Relaxed structures: CaPdBN

In CaPdBN, one Ca atom in 16 was replaced by Sr or Ba. All runs used one cell of 64 atoms, in which the atoms and the lattice relaxed.

CaPdBN (P4/nmm), relaxed in r2SCAN:
{"group": "P4/nmm", "origin": 2, "cell": {"a": 3.767, "c": 7.593}, "sites": [["B", "2c", 0.25, 0.25, 0.1668], ["Ca", "2c", 0.25, 0.25, 0.6591], ["N", "2c", 0.25, 0.25, 0.3459], ["Pd", "2a", 0.25, 0.75, 0]]}

Sr substituting for Ca in CaPdBN (P4/nmm), 1 in 16, relaxed in r2SCAN:
{"group": "I4mm", "cell": {"a": 10.679, "c": 15.214}, "sites": [["B", "2a", 0, 0, 0.2959], ["B", "2a", 0, 0, 0.7917], ["B", "4b", 0, 0.5, 0.2916], ["B", "8c", 0.2497, 0.2497, 0.2913], ["B", "8d", 0, 0.2499, 0.4587], ["B", "8d", 0, 0.2536, 0.9578], ["Ca", "2a", 0, 0, 0.5459], ["Ca", "4b", 0, 0.5, 0.0457], ["Ca", "8c", 0.2486, 0.2486, 0.5452], ["Ca", "8d", 0, 0.2501, 0.7048], ["Ca", "8d", 0, 0.251, 0.2047], ["N", "2a", 0, 0, 0.2066], ["N", "2a", 0, 0, 0.7023], ["N", "4b", 0, 0.5, 0.2022], ["N", "8c", 0.2492, 0.2492, 0.2019], ["N", "8d", 0, 0.2491, 0.5481], ["N", "8d", 0, 0.2562, 0.0472], ["Pd", "8c", 0.1253, 0.1253, 0.3759], ["Pd", "8c", 0.1256, 0.1256, 0.8739], ["Pd", "16e", 0.1246, 0.3748, 0.3746], ["Sr", "2a", 0, 0, 0.0434]]}

Sr substituting for Ca in CaPdBN (P4/nmm), 1 in 16, relaxed in PBEsol:
{"group": "I4mm", "cell": {"a": 10.592, "c": 15.124}, "sites": [["B", "2a", 0, 0, 0.297], ["B", "2a", 0, 0, 0.7931], ["B", "4b", 0, 0.5, 0.2928], ["B", "8c", 0.2497, 0.2497, 0.2926], ["B", "8d", 0, 0.25, 0.4573], ["B", "8d", 0, 0.253, 0.9566], ["Ca", "2a", 0, 0, 0.5465], ["Ca", "4b", 0, 0.5, 0.0462], ["Ca", "8c", 0.2487, 0.2487, 0.546], ["Ca", "8d", 0, 0.2501, 0.704], ["Ca", "8d", 0, 0.2511, 0.2041], ["N", "2a", 0, 0, 0.2065], ["N", "2a", 0, 0, 0.7023], ["N", "4b", 0, 0.5, 0.2022], ["N", "8c", 0.2494, 0.2494, 0.202], ["N", "8d", 0, 0.2492, 0.548], ["N", "8d", 0, 0.256, 0.0472], ["Pd", "8c", 0.1253, 0.1253, 0.3759], ["Pd", "8c", 0.1255, 0.1255, 0.8741], ["Pd", "16e", 0.1247, 0.3748, 0.3746], ["Sr", "2a", 0, 0, 0.0442]]}

Ba substituting for Ca in CaPdBN (P4/nmm), 1 in 16, relaxed in r2SCAN:
{"group": "I4mm", "cell": {"a": 10.707, "c": 15.252}, "sites": [["B", "2a", 0, 0, 0.3009], ["B", "2a", 0, 0, 0.7916], ["B", "4b", 0, 0.5, 0.2915], ["B", "8c", 0.2494, 0.2494, 0.2908], ["B", "8d", 0, 0.2496, 0.4591], ["B", "8d", 0, 0.2589, 0.9573], ["Ba", "2a", 0, 0, 0.0431], ["Ca", "2a", 0, 0, 0.5463], ["Ca", "4b", 0, 0.5, 0.046], ["Ca", "8c", 0.247, 0.247, 0.545], ["Ca", "8d", 0, 0.25, 0.7049], ["Ca", "8d", 0, 0.2526, 0.2049], ["N", "2a", 0, 0, 0.212], ["N", "2a", 0, 0, 0.7023], ["N", "4b", 0, 0.5, 0.2025], ["N", "8c", 0.2484, 0.2484, 0.2016], ["N", "8d", 0, 0.2482, 0.5483], ["N", "8d", 0, 0.2639, 0.0464], ["Pd", "8c", 0.1257, 0.1257, 0.3769], ["Pd", "8c", 0.1262, 0.1262, 0.8727], ["Pd", "16e", 0.1243, 0.3745, 0.374]]}

Ba substituting for Ca in CaPdBN (P4/nmm), 1 in 16, relaxed in PBEsol:
{"group": "I4mm", "cell": {"a": 10.622, "c": 15.154}, "sites": [["B", "2a", 0, 0, 0.3018], ["B", "2a", 0, 0, 0.7932], ["B", "4b", 0, 0.5, 0.2927], ["B", "8c", 0.2493, 0.2493, 0.2922], ["B", "8d", 0, 0.2498, 0.4578], ["B", "8d", 0, 0.2574, 0.9559], ["Ba", "2a", 0, 0, 0.0438], ["Ca", "2a", 0, 0, 0.5469], ["Ca", "4b", 0, 0.5, 0.0463], ["Ca", "8c", 0.2471, 0.2471, 0.5456], ["Ca", "8d", 0, 0.2502, 0.7043], ["Ca", "8d", 0, 0.2527, 0.2042], ["N", "2a", 0, 0, 0.2117], ["N", "2a", 0, 0, 0.7026], ["N", "4b", 0, 0.5, 0.2023], ["N", "8c", 0.2486, 0.2486, 0.2017], ["N", "8d", 0, 0.2484, 0.5482], ["N", "8d", 0, 0.2634, 0.0462], ["Pd", "8c", 0.1257, 0.1257, 0.3769], ["Pd", "8c", 0.1261, 0.1261, 0.8732], ["Pd", "16e", 0.1243, 0.3745, 0.374]]}
